Relaxed structures from a DFT study of these cases:
- MoOCl4 adsorbed on 4H-SiC(0001), with one H on each top Si atom
- the reaction Si-H* + MoOCl4 → Si-(MoOCl4·H)* on 4H-SiC(0001), with one H on each top Si atom
- the reaction Si-H* + MoOCl4 → Si-Cl* + MoHOCl3 on 4H-SiC(0001), with one H on each top Si atom
- the reaction Si-H* + MoOCl4 → Si-MoOCl3* + HCl on 4H-SiC(0001), with one H on each top Si atom

They can include metastable forms and reference structures, such as a clean host or a free molecule. Learned potentials proposed many of the starting structures, and made any amorphous part.

A slab (C48Cl4H24MoOSi48), relaxed in r2SCAN+rVV10 with the first 36 atoms held:
126
Lattice="10.6518 0 0 -5.3259 9.2248 0 0 0 30" pbc="T T F"
H 0 0 6
H 5.326 0 6
H 2.663 1.537 6
H 7.989 1.537 6
H 0 3.075 6
H 5.326 3.075 6
H -2.663 4.612 6
H 2.663 4.612 6
H 0 6.15 6
H 5.326 6.15 6
H -2.663 7.687 6
H 2.663 7.687 6
C 0 0 7.098
C 5.326 0 7.098
C 2.663 1.537 7.098
C 7.989 1.537 7.098
C 0 3.075 7.098
C 5.326 3.075 7.098
C -2.663 4.612 7.098
C 2.663 4.612 7.098
C 0 6.15 7.098
C 5.326 6.15 7.098
C -2.663 7.687 7.098
C 2.663 7.687 7.098
Si 3.551 0 7.729
Si 8.876 0 7.729
Si 0.888 1.537 7.729
Si 6.214 1.537 7.729
Si -1.775 3.075 7.729
Si 3.551 3.075 7.729
Si 0.888 4.612 7.729
Si 6.214 4.612 7.729
Si -1.775 6.15 7.729
Si 3.551 6.15 7.729
Si -4.438 7.687 7.729
Si 0.888 7.687 7.729
C 3.551 0 9.617
C 8.877 0 9.617
C 0.887 1.537 9.617
C 6.214 1.537 9.617
C -1.775 3.075 9.617
C 3.551 3.075 9.617
C 0.888 4.612 9.617
C 6.214 4.612 9.617
C -1.775 6.15 9.617
C 3.551 6.15 9.617
C -4.438 7.687 9.617
C 0.888 7.687 9.617
Si 0 0 10.246
Si 5.326 -0.001 10.246
Si 2.663 1.537 10.246
Si 7.989 1.537 10.246
Si 0 3.075 10.246
Si 5.326 3.075 10.246
Si -2.662 4.612 10.246
Si 2.663 4.612 10.246
Si 0 6.149 10.246
Si 5.326 6.15 10.246
Si -2.663 7.687 10.246
Si 2.663 7.687 10.246
C 0 0 12.13
C 5.327 -0.001 12.128
C 2.663 1.537 12.128
C 7.99 1.537 12.129
C 0 3.075 12.13
C 5.327 3.075 12.129
C -2.662 4.612 12.129
C 2.663 4.612 12.129
C 0 6.149 12.13
C 5.326 6.149 12.129
C -2.663 7.687 12.129
C 2.664 7.687 12.129
Si 1.775 0 12.765
Si 7.102 0 12.764
Si -0.887 1.537 12.766
Si 4.438 1.537 12.761
Si 1.775 3.075 12.765
Si 7.102 3.075 12.763
Si -0.887 4.612 12.766
Si 4.438 4.612 12.764
Si -3.55 6.149 12.765
Si 1.775 6.15 12.765
Si -0.888 7.687 12.764
Si 4.439 7.687 12.765
C 1.775 -0.001 14.657
C 7.102 0 14.655
C -0.888 1.537 14.658
C 4.437 1.538 14.651
C 1.775 3.074 14.657
C 7.103 3.075 14.655
C -0.887 4.613 14.658
C 4.438 4.612 14.656
C -3.55 6.149 14.656
C 1.775 6.15 14.656
C -0.888 7.687 14.656
C 4.439 7.686 14.658
Si 0 -0.001 15.276
Si 5.326 0.002 15.266
Si 2.663 1.537 15.273
Si 7.989 1.538 15.275
Si 0 3.075 15.276
Si 5.326 3.073 15.266
Si -2.663 4.613 15.275
Si 2.662 4.612 15.274
Si 5.327 6.148 15.275
Si 0.001 6.151 15.276
Si -2.663 7.687 15.274
Si 2.663 7.687 15.274
H 0.001 -0.001 16.766
H 5.325 0.01 16.756
H 2.667 1.537 16.764
H 7.985 1.538 16.765
H 0.001 3.075 16.766
H 5.326 3.065 16.756
H -2.663 4.614 16.764
H 2.661 4.614 16.764
H 5.328 6.145 16.766
H 0.001 6.155 16.766
H -2.664 7.685 16.764
H 2.663 7.686 16.764
Cl 3.763 3.11 19.398
Cl 6.91 3.112 19.389
Cl -1.561 9.192 19.404
Cl 1.586 9.194 19.392
Mo 5.339 1.54 19.947
O 5.345 1.542 21.597

A slab (C48Cl4H24MoOSi48), relaxed in r2SCAN+rVV10 with the first 36 atoms held:
126
Lattice="10.6518 0 0 -5.3259 9.2248 0 0 0 30" pbc="T T F"
H 0 0 6
H 5.326 0 6
H 2.663 1.537 6
H 7.989 1.537 6
H 0 3.075 6
H 5.326 3.075 6
H -2.663 4.612 6
H 2.663 4.612 6
H 0 6.15 6
H 5.326 6.15 6
H -2.663 7.687 6
H 2.663 7.687 6
C 0 0 7.098
C 5.326 0 7.098
C 2.663 1.537 7.098
C 7.989 1.537 7.098
C 0 3.075 7.098
C 5.326 3.075 7.098
C -2.663 4.612 7.098
C 2.663 4.612 7.098
C 0 6.15 7.098
C 5.326 6.15 7.098
C -2.663 7.687 7.098
C 2.663 7.687 7.098
Si 3.551 0 7.729
Si 8.876 0 7.729
Si 0.888 1.537 7.729
Si 6.214 1.537 7.729
Si -1.775 3.075 7.729
Si 3.551 3.075 7.729
Si 0.888 4.612 7.729
Si 6.214 4.612 7.729
Si -1.775 6.15 7.729
Si 3.551 6.15 7.729
Si -4.438 7.687 7.729
Si 0.888 7.687 7.729
C 3.551 0 9.617
C 8.877 0 9.617
C 0.888 1.537 9.617
C 6.214 1.537 9.617
C -1.775 3.075 9.617
C 3.551 3.075 9.617
C 0.888 4.612 9.617
C 6.214 4.612 9.617
C -1.775 6.15 9.617
C 3.551 6.15 9.617
C -4.438 7.687 9.617
C 0.888 7.687 9.617
Si 0 -0.001 10.246
Si 5.326 -0.001 10.246
Si 2.663 1.537 10.246
Si 7.989 1.537 10.246
Si 0 3.075 10.246
Si 5.326 3.075 10.246
Si -2.663 4.612 10.246
Si 2.663 4.612 10.246
Si 0 6.149 10.246
Si 5.326 6.149 10.246
Si -2.663 7.687 10.246
Si 2.663 7.687 10.247
C 0 -0.001 12.129
C 5.326 -0.001 12.129
C 2.663 1.537 12.129
C 7.989 1.537 12.128
C 0.001 3.074 12.129
C 5.325 3.074 12.128
C -2.663 4.612 12.128
C 2.663 4.612 12.13
C 0.001 6.149 12.129
C 5.326 6.149 12.129
C -2.663 7.687 12.129
C 2.663 7.687 12.13
Si 1.776 -0.001 12.764
Si 7.101 -0.001 12.764
Si -0.887 1.537 12.763
Si 4.438 1.537 12.764
Si 1.776 3.074 12.765
Si 7.101 3.075 12.761
Si -0.887 4.612 12.763
Si 4.438 4.612 12.765
Si 1.776 6.149 12.766
Si -3.551 6.15 12.763
Si -0.887 7.686 12.764
Si 4.438 7.687 12.765
C 1.776 -0.001 14.656
C 7.101 0.001 14.658
C -0.887 1.536 14.654
C 4.438 1.536 14.655
C 1.776 3.074 14.657
C 7.1 3.075 14.651
C -0.887 4.611 14.655
C 4.438 4.611 14.657
C 1.776 6.15 14.658
C -3.551 6.15 14.654
C -0.887 7.686 14.656
C 4.438 7.686 14.656
Si 5.325 -0.001 15.274
Si 2.663 1.536 15.274
Si 7.99 1.54 15.266
Si 0 3.074 15.274
Si 5.326 3.073 15.272
Si -2.664 4.612 15.267
Si 2.663 4.612 15.275
Si 0 6.149 15.274
Si 5.326 6.149 15.274
Si -2.663 7.686 15.274
Si 2.664 7.688 15.276
Si -5.325 9.223 15.273
H 5.322 -0.001 16.763
H 2.664 1.536 16.765
H 7.991 1.554 16.757
H -0.001 3.069 16.764
H 5.329 3.065 16.762
H 2.663 4.611 16.766
H 7.985 4.61 16.756
H 5.328 6.149 16.765
H -0.001 6.151 16.765
H -2.662 7.683 16.765
H 2.664 7.692 16.767
H -5.324 9.22 16.762
Cl 9.711 1.308 19.394
Cl 6.419 4.293 19.388
Cl -1.092 4.447 19.36
Cl 6.566 1.151 19.45
Mo 8.07 2.807 19.947
O 8.091 2.834 21.597

A slab (C48Cl4H24MoOSi48), relaxed in r2SCAN+rVV10 with the first 36 atoms held:
126
Lattice="10.6518 0 0 -5.3259 9.2248 0 0 0 30" pbc="T T F"
H 0 0 6
H 5.326 0 6
H 2.663 1.537 6
H 7.989 1.537 6
H 0 3.075 6
H 5.326 3.075 6
H -2.663 4.612 6
H 2.663 4.612 6
H 0 6.15 6
H 5.326 6.15 6
H -2.663 7.687 6
H 2.663 7.687 6
C 0 0 7.098
C 5.326 0 7.098
C 2.663 1.537 7.098
C 7.989 1.537 7.098
C 0 3.075 7.098
C 5.326 3.075 7.098
C -2.663 4.612 7.098
C 2.663 4.612 7.098
C 0 6.15 7.098
C 5.326 6.15 7.098
C -2.663 7.687 7.098
C 2.663 7.687 7.098
Si 3.551 0 7.729
Si 8.876 0 7.729
Si 0.888 1.537 7.729
Si 6.214 1.537 7.729
Si -1.775 3.075 7.729
Si 3.551 3.075 7.729
Si 0.888 4.612 7.729
Si 6.214 4.612 7.729
Si -1.775 6.15 7.729
Si 3.551 6.15 7.729
Si -4.438 7.687 7.729
Si 0.888 7.687 7.729
C 3.551 0 9.617
C 8.877 0 9.617
C 0.888 1.537 9.617
C 6.214 1.537 9.617
C -1.775 3.075 9.617
C 3.551 3.075 9.617
C 0.888 4.612 9.617
C 6.214 4.612 9.617
C -1.775 6.15 9.617
C 3.551 6.15 9.617
C -4.438 7.687 9.617
C 0.888 7.687 9.617
Si 0 0 10.246
Si 5.326 0 10.246
Si 2.663 1.537 10.246
Si 7.989 1.537 10.246
Si 0 3.075 10.246
Si 5.326 3.075 10.246
Si -2.663 4.612 10.246
Si 2.663 4.612 10.246
Si 0 6.15 10.246
Si 5.326 6.15 10.246
Si -2.663 7.687 10.246
Si 2.663 7.687 10.246
C 0 0 12.129
C 5.326 0 12.129
C 2.663 1.537 12.129
C 7.989 1.537 12.129
C 0 3.075 12.129
C 5.326 3.074 12.129
C -2.663 4.612 12.129
C 2.663 4.612 12.129
C 0 6.15 12.129
C 5.326 6.15 12.129
C -2.663 7.687 12.129
C 2.663 7.687 12.129
Si 1.775 0 12.764
Si 7.101 0 12.765
Si -0.888 1.538 12.764
Si 4.438 1.537 12.764
Si 1.775 3.075 12.765
Si 7.101 3.075 12.764
Si -0.887 4.612 12.764
Si 4.438 4.612 12.764
Si -3.55 6.15 12.764
Si 1.776 6.15 12.764
Si -0.887 7.687 12.764
Si 4.438 7.687 12.764
C 1.775 0 14.655
C 7.101 0 14.657
C -0.888 1.538 14.655
C 4.438 1.536 14.655
C 1.775 3.075 14.657
C 7.101 3.074 14.655
C -0.887 4.612 14.656
C 4.438 4.612 14.655
C -3.55 6.15 14.657
C 1.776 6.15 14.656
C -0.887 7.687 14.656
C 4.438 7.688 14.655
Si -0.001 0.001 15.272
Si 5.326 0 15.274
Si 2.663 1.537 15.274
Si 7.989 1.538 15.273
Si 0 3.075 15.274
Si 5.325 3.073 15.272
Si -2.662 4.611 15.272
Si 2.664 4.612 15.274
Si 0.001 6.15 15.274
Si 5.325 6.15 15.272
Si -2.662 7.688 15.272
Si 2.663 7.687 15.274
H -0.004 0.006 16.761
H 5.325 0 16.764
H 2.663 1.534 16.765
H 7.988 1.539 16.764
H -0.002 3.075 16.765
H 5.322 3.068 16.761
H 2.666 4.613 16.765
H 7.991 4.606 16.762
H 0.006 6.15 16.763
H 5.32 6.15 16.763
H -2.66 7.693 16.762
H 2.666 7.687 16.764
O -1.843 6.144 18.903
Cl 6.124 4.582 19.273
Cl 6.129 7.718 19.267
Mo -3.043 6.149 20.039
Cl -2.377 4.58 21.565
Cl -2.37 7.726 21.556

A slab (C48Cl4H24MoOSi48), relaxed in r2SCAN+rVV10 with the first 36 atoms held:
126
Lattice="10.6518 0 0 -5.3259 9.2248 0 0 0 30" pbc="T T F"
H 0 0 6
H 5.326 0 6
H 2.663 1.537 6
H 7.989 1.537 6
H 0 3.075 6
H 5.326 3.075 6
H -2.663 4.612 6
H 2.663 4.612 6
H 0 6.15 6
H 5.326 6.15 6
H -2.663 7.687 6
H 2.663 7.687 6
C 0 0 7.098
C 5.326 0 7.098
C 2.663 1.537 7.098
C 7.989 1.537 7.098
C 0 3.075 7.098
C 5.326 3.075 7.098
C -2.663 4.612 7.098
C 2.663 4.612 7.098
C 0 6.15 7.098
C 5.326 6.15 7.098
C -2.663 7.687 7.098
C 2.663 7.687 7.098
Si 3.551 0 7.729
Si 8.876 0 7.729
Si 0.888 1.537 7.729
Si 6.214 1.537 7.729
Si -1.775 3.075 7.729
Si 3.551 3.075 7.729
Si 0.888 4.612 7.729
Si 6.214 4.612 7.729
Si -1.775 6.15 7.729
Si 3.551 6.15 7.729
Si -4.438 7.687 7.729
Si 0.888 7.687 7.729
C 3.551 0 9.617
C 8.877 0 9.617
C 0.888 1.537 9.617
C 6.214 1.537 9.617
C -1.775 3.075 9.617
C 3.551 3.075 9.617
C 0.888 4.612 9.617
C 6.214 4.612 9.617
C -1.775 6.15 9.617
C 3.551 6.15 9.617
C -4.438 7.687 9.617
C 0.888 7.687 9.617
Si 0 0 10.246
Si 5.326 0 10.246
Si 2.663 1.537 10.246
Si 7.989 1.537 10.246
Si 0 3.075 10.246
Si 5.326 3.075 10.246
Si -2.663 4.612 10.246
Si 2.663 4.612 10.246
Si 0 6.149 10.246
Si 5.326 6.149 10.246
Si -2.663 7.687 10.246
Si 2.663 7.687 10.246
C 0 0 12.129
C 5.326 0 12.129
C 2.663 1.537 12.129
C 7.989 1.537 12.129
C 0 3.075 12.129
C 5.326 3.074 12.129
C -2.663 4.612 12.13
C 2.663 4.612 12.129
C 0 6.149 12.129
C 5.326 6.149 12.129
C -2.663 7.687 12.13
C 2.663 7.687 12.129
Si 1.775 0 12.764
Si 7.102 0 12.765
Si -0.888 1.537 12.764
Si 4.438 1.537 12.764
Si 1.776 3.075 12.764
Si 7.101 3.074 12.764
Si -0.887 4.612 12.764
Si 4.438 4.612 12.764
Si -3.551 6.15 12.764
Si 1.776 6.149 12.764
Si -0.887 7.687 12.765
Si 4.438 7.687 12.764
C 1.775 0 14.655
C 7.102 0 14.656
C -0.888 1.536 14.656
C 4.438 1.537 14.656
C 1.776 3.074 14.656
C 7.101 3.074 14.655
C -0.887 4.611 14.657
C 4.438 4.611 14.655
C -3.551 6.149 14.657
C 1.776 6.149 14.655
C -0.887 7.687 14.657
C 4.438 7.687 14.655
Si 5.327 0.001 15.275
Si 2.663 1.537 15.274
Si 7.989 1.537 15.274
Si 0.001 3.073 15.272
Si 5.326 3.075 15.274
Si -2.663 4.611 15.273
Si 2.663 4.612 15.273
Si 0.001 6.15 15.272
Si 5.324 6.149 15.272
Si -2.663 7.688 15.272
Si 2.663 7.687 15.274
Si -5.326 9.224 15.273
H 5.329 0.005 16.764
H 2.663 1.536 16.764
H 7.99 1.539 16.764
H 0.004 3.068 16.762
H 5.328 3.077 16.764
H 2.661 4.612 16.764
H 7.986 4.607 16.763
H 0.006 6.149 16.762
H 5.318 6.149 16.761
H -2.666 7.692 16.762
H 2.663 7.686 16.764
H -5.325 9.222 16.764
O -0.915 7.639 18.896
Cl 7.031 6.106 19.247
Cl -0.906 4.536 19.268
Mo -1.527 6.605 20.031
Cl -2.564 7.982 21.536
Cl 0.153 6.396 21.571

A slab (C48Cl4H24MoOSi48), relaxed in r2SCAN+rVV10 with the first 36 atoms held:
126
Lattice="10.6518 0 0 -5.3259 9.2248 0 0 0 30" pbc="T T F"
H 0 0 6
H 5.326 0 6
H 2.663 1.537 6
H 7.989 1.537 6
H 0 3.075 6
H 5.326 3.075 6
H -2.663 4.612 6
H 2.663 4.612 6
H 0 6.15 6
H 5.326 6.15 6
H -2.663 7.687 6
H 2.663 7.687 6
C 0 0 7.098
C 5.326 0 7.098
C 2.663 1.537 7.098
C 7.989 1.537 7.098
C 0 3.075 7.098
C 5.326 3.075 7.098
C -2.663 4.612 7.098
C 2.663 4.612 7.098
C 0 6.15 7.098
C 5.326 6.15 7.098
C -2.663 7.687 7.098
C 2.663 7.687 7.098
Si 3.551 0 7.729
Si 8.876 0 7.729
Si 0.888 1.537 7.729
Si 6.214 1.537 7.729
Si -1.775 3.075 7.729
Si 3.551 3.075 7.729
Si 0.888 4.612 7.729
Si 6.214 4.612 7.729
Si -1.775 6.15 7.729
Si 3.551 6.15 7.729
Si -4.438 7.687 7.729
Si 0.888 7.687 7.729
C 3.551 0 9.617
C 8.877 0 9.617
C 0.888 1.537 9.617
C 6.214 1.537 9.617
C -1.775 3.075 9.617
C 3.551 3.075 9.617
C 0.888 4.612 9.617
C 6.214 4.612 9.617
C -1.775 6.15 9.617
C 3.551 6.15 9.617
C -4.438 7.687 9.617
C 0.888 7.687 9.617
Si 0 0 10.246
Si 5.326 0 10.246
Si 2.663 1.537 10.246
Si 7.989 1.537 10.246
Si 0 3.075 10.246
Si 5.326 3.075 10.246
Si -2.663 4.612 10.246
Si 2.663 4.612 10.246
Si 0 6.15 10.246
Si 5.326 6.15 10.246
Si -2.663 7.687 10.246
Si 2.663 7.687 10.246
C 0 0 12.129
C 5.326 0 12.129
C 2.663 1.537 12.129
C 7.989 1.537 12.129
C 0 3.075 12.129
C 5.326 3.075 12.129
C -2.663 4.612 12.13
C 2.663 4.612 12.129
C 0 6.15 12.13
C 5.326 6.15 12.129
C -2.663 7.687 12.13
C 2.663 7.687 12.129
Si 1.775 0 12.764
Si 7.102 0 12.764
Si -0.887 1.537 12.765
Si 4.438 1.538 12.764
Si 1.776 3.075 12.764
Si 7.101 3.075 12.764
Si -0.887 4.612 12.765
Si 4.438 4.612 12.764
Si -3.551 6.15 12.764
Si 1.776 6.15 12.764
Si -0.887 7.687 12.765
Si 4.438 7.687 12.764
C 1.775 0 14.656
C 7.102 0 14.656
C -0.888 1.537 14.656
C 4.438 1.538 14.656
C 1.776 3.075 14.656
C 7.101 3.074 14.655
C -0.887 4.612 14.657
C 4.438 4.612 14.655
C -3.551 6.15 14.657
C 1.776 6.15 14.655
C -0.887 7.688 14.657
C 4.438 7.688 14.656
Si 0 0 15.274
Si 5.327 0.001 15.272
Si 2.663 1.537 15.274
Si 7.989 1.538 15.273
Si 0.001 3.074 15.274
Si 5.326 3.075 15.273
Si -2.663 4.612 15.273
Si 2.663 4.612 15.273
Si 0.001 6.15 15.273
Si 5.324 6.15 15.272
Si -2.663 7.688 15.273
Si 2.663 7.687 15.273
H 5.33 0.007 16.762
H 2.664 1.535 16.764
H 7.989 1.538 16.764
H 0.004 3.069 16.763
H 5.327 3.077 16.764
H 2.663 4.613 16.763
H 7.986 4.608 16.762
H 5.318 6.15 16.761
H 0.006 6.15 16.762
H -2.666 7.692 16.763
H 2.661 7.687 16.764
H -5.325 9.223 16.764
O -0.925 4.674 18.906
Cl 7.026 6.209 19.265
Cl -0.914 7.781 19.259
Mo -1.527 5.716 20.038
Cl 8.099 4.354 21.565
Cl 0.168 5.934 21.561

A slab (C48Cl4H24MoOSi48), relaxed in r2SCAN+rVV10 with the first 36 atoms held:
126
Lattice="10.6518 0 0 -5.3259 9.2248 0 0 0 30" pbc="T T F"
H 0 0 6
H 5.326 0 6
H 2.663 1.537 6
H 7.989 1.537 6
H 0 3.075 6
H 5.326 3.075 6
H -2.663 4.612 6
H 2.663 4.612 6
H 0 6.15 6
H 5.326 6.15 6
H -2.663 7.687 6
H 2.663 7.687 6
C 0 0 7.098
C 5.326 0 7.098
C 2.663 1.537 7.098
C 7.989 1.537 7.098
C 0 3.075 7.098
C 5.326 3.075 7.098
C -2.663 4.612 7.098
C 2.663 4.612 7.098
C 0 6.15 7.098
C 5.326 6.15 7.098
C -2.663 7.687 7.098
C 2.663 7.687 7.098
Si 3.551 0 7.729
Si 8.876 0 7.729
Si 0.888 1.537 7.729
Si 6.214 1.537 7.729
Si -1.775 3.075 7.729
Si 3.551 3.075 7.729
Si 0.888 4.612 7.729
Si 6.214 4.612 7.729
Si -1.775 6.15 7.729
Si 3.551 6.15 7.729
Si -4.438 7.687 7.729
Si 0.888 7.687 7.729
C 3.551 0 9.617
C 8.877 0 9.617
C 0.888 1.537 9.617
C 6.214 1.537 9.617
C -1.775 3.075 9.617
C 3.551 3.075 9.616
C 0.888 4.612 9.617
C 6.214 4.612 9.616
C -1.775 6.15 9.617
C 3.551 6.15 9.616
C -4.438 7.687 9.617
C 0.888 7.687 9.617
Si 0 0 10.246
Si 5.326 0 10.246
Si 2.663 1.537 10.246
Si 7.989 1.537 10.246
Si 0 3.075 10.246
Si 5.326 3.075 10.246
Si -2.663 4.612 10.246
Si 2.663 4.612 10.246
Si 0 6.15 10.246
Si 5.326 6.15 10.246
Si -2.663 7.687 10.246
Si 2.663 7.687 10.246
C 0 0 12.129
C 5.326 0 12.129
C 2.663 1.537 12.129
C 7.989 1.537 12.129
C 0 3.075 12.129
C 5.326 3.075 12.129
C -2.663 4.612 12.129
C 2.663 4.612 12.129
C 0 6.15 12.129
C 5.326 6.15 12.129
C -2.663 7.687 12.129
C 2.663 7.687 12.129
Si 1.775 0 12.764
Si 7.101 0 12.765
Si -0.887 1.537 12.765
Si 4.438 1.537 12.764
Si 1.776 3.075 12.764
Si 7.101 3.075 12.763
Si -0.887 4.612 12.764
Si 4.439 4.612 12.764
Si -3.55 6.15 12.764
Si 1.776 6.15 12.764
Si -0.887 7.687 12.765
Si 4.439 7.687 12.764
C 1.775 0 14.656
C 7.101 0 14.656
C -0.887 1.538 14.657
C 4.438 1.537 14.656
C 1.776 3.075 14.656
C 7.101 3.075 14.655
C -0.887 4.612 14.655
C 4.439 4.612 14.656
C 1.776 6.15 14.656
C -3.55 6.15 14.655
C -0.888 7.687 14.657
C 4.438 7.688 14.656
Si 0 0 15.274
Si 5.326 0 15.275
Si 2.663 1.538 15.273
Si 7.989 1.538 15.273
Si 0.001 3.075 15.273
Si 5.327 3.075 15.273
Si -2.663 4.612 15.269
Si 2.663 4.612 15.274
Si 0.001 6.149 15.274
Si 5.326 6.15 15.273
Si -2.663 7.687 15.274
Si 2.663 7.687 15.274
H 0 0 16.764
H 5.326 0 16.765
H 2.662 1.538 16.764
H 7.985 1.538 16.764
H 0.003 3.078 16.763
H 5.329 3.072 16.764
H 2.664 4.612 16.764
H 7.988 4.61 16.756
H 0.005 6.146 16.763
H 5.327 6.154 16.762
H -2.668 7.689 16.763
H 2.664 7.687 16.764
O -1.762 6.157 18.931
Cl 8.886 3.056 19.377
Cl 6.183 4.646 19.375
Mo -2.353 5.15 20.101
Cl -0.636 4.966 21.601
Cl -3.351 6.557 21.603

A slab (C48Cl4H24MoOSi48), relaxed in r2SCAN+rVV10 with the first 36 atoms held:
126
Lattice="10.6518 0 0 -5.3259 9.2248 0 0 0 30" pbc="T T F"
H 0 0 6
H 5.326 0 6
H 2.663 1.537 6
H 7.989 1.537 6
H 0 3.075 6
H 5.326 3.075 6
H -2.663 4.612 6
H 2.663 4.612 6
H 0 6.15 6
H 5.326 6.15 6
H -2.663 7.687 6
H 2.663 7.687 6
C 0 0 7.098
C 5.326 0 7.098
C 2.663 1.537 7.098
C 7.989 1.537 7.098
C 0 3.075 7.098
C 5.326 3.075 7.098
C -2.663 4.612 7.098
C 2.663 4.612 7.098
C 0 6.15 7.098
C 5.326 6.15 7.098
C -2.663 7.687 7.098
C 2.663 7.687 7.098
Si 3.551 0 7.729
Si 8.876 0 7.729
Si 0.888 1.537 7.729
Si 6.214 1.537 7.729
Si -1.775 3.075 7.729
Si 3.551 3.075 7.729
Si 0.888 4.612 7.729
Si 6.214 4.612 7.729
Si -1.775 6.15 7.729
Si 3.551 6.15 7.729
Si -4.438 7.687 7.729
Si 0.888 7.687 7.729
C 3.551 0 9.616
C 8.877 -0.001 9.616
C 0.887 1.538 9.617
C 6.214 1.537 9.616
C -1.775 3.075 9.617
C 3.551 3.075 9.616
C 0.888 4.612 9.617
C 6.214 4.612 9.617
C -1.775 6.15 9.618
C 3.551 6.15 9.616
C -4.438 7.687 9.617
C 0.888 7.687 9.617
Si 0 0 10.246
Si 5.326 0 10.246
Si 2.663 1.537 10.246
Si 7.989 1.537 10.245
Si 0 3.075 10.247
Si 5.326 3.075 10.246
Si -2.662 4.612 10.247
Si 2.664 4.612 10.246
Si 0 6.15 10.246
Si 5.326 6.15 10.246
Si -2.663 7.688 10.246
Si 2.664 7.687 10.246
C 0 0 12.128
C 5.326 0 12.129
C 2.663 1.537 12.127
C 7.989 1.536 12.126
C -0.001 3.076 12.131
C 5.326 3.075 12.127
C -2.662 4.612 12.132
C 2.664 4.612 12.13
C 0 6.15 12.133
C 5.327 6.15 12.128
C -2.663 7.688 12.13
C 2.664 7.686 12.129
Si 1.775 0.001 12.765
Si 7.102 0 12.764
Si 4.438 1.539 12.764
Si 9.764 1.536 12.764
Si 1.776 3.074 12.764
Si 7.1 3.072 12.762
Si -0.888 4.612 12.766
Si 4.44 4.612 12.765
Si 1.779 6.15 12.763
Si -3.552 6.15 12.764
Si -0.889 7.69 12.762
Si 4.44 7.687 12.765
C 7.1 3.072 14.65
C 1.776 -0.001 14.656
C 7.103 0.001 14.652
C 4.438 1.538 14.652
C 9.764 1.536 14.653
C 1.777 3.072 14.653
C -0.886 4.616 14.672
C 4.438 4.612 14.655
C 1.775 6.149 14.662
C 7.099 6.15 14.654
C -0.887 7.687 14.661
C 4.439 7.687 14.654
Si 0.004 6.156 15.229
Si 0 -0.001 15.276
Si 5.331 0.008 15.277
Si 2.665 1.535 15.278
Si 7.989 1.537 15.275
Si 0.005 3.066 15.274
Si 5.326 3.074 15.275
Si 2.666 4.605 15.278
Si 7.977 4.61 15.271
Si 5.324 6.15 15.279
Si -2.669 7.686 15.279
Si 2.667 7.694 15.28
H -0.001 0.001 16.765
H 5.337 0.021 16.762
H 2.664 1.538 16.767
H 7.989 1.541 16.765
H 0.008 3.048 16.761
H 5.329 3.072 16.764
H 2.669 4.594 16.765
H 7.953 4.596 16.758
H 5.326 6.149 16.768
H -2.675 7.685 16.767
H 2.673 7.704 16.766
O 0.044 6.226 16.911
H -1.022 4.665 17.987
Mo -0.197 5.899 18.688
Cl 2.007 6.281 19.225
Cl -0.672 8.08 19.234
Cl -2.355 5.592 19.547
Cl 0.266 3.834 19.657
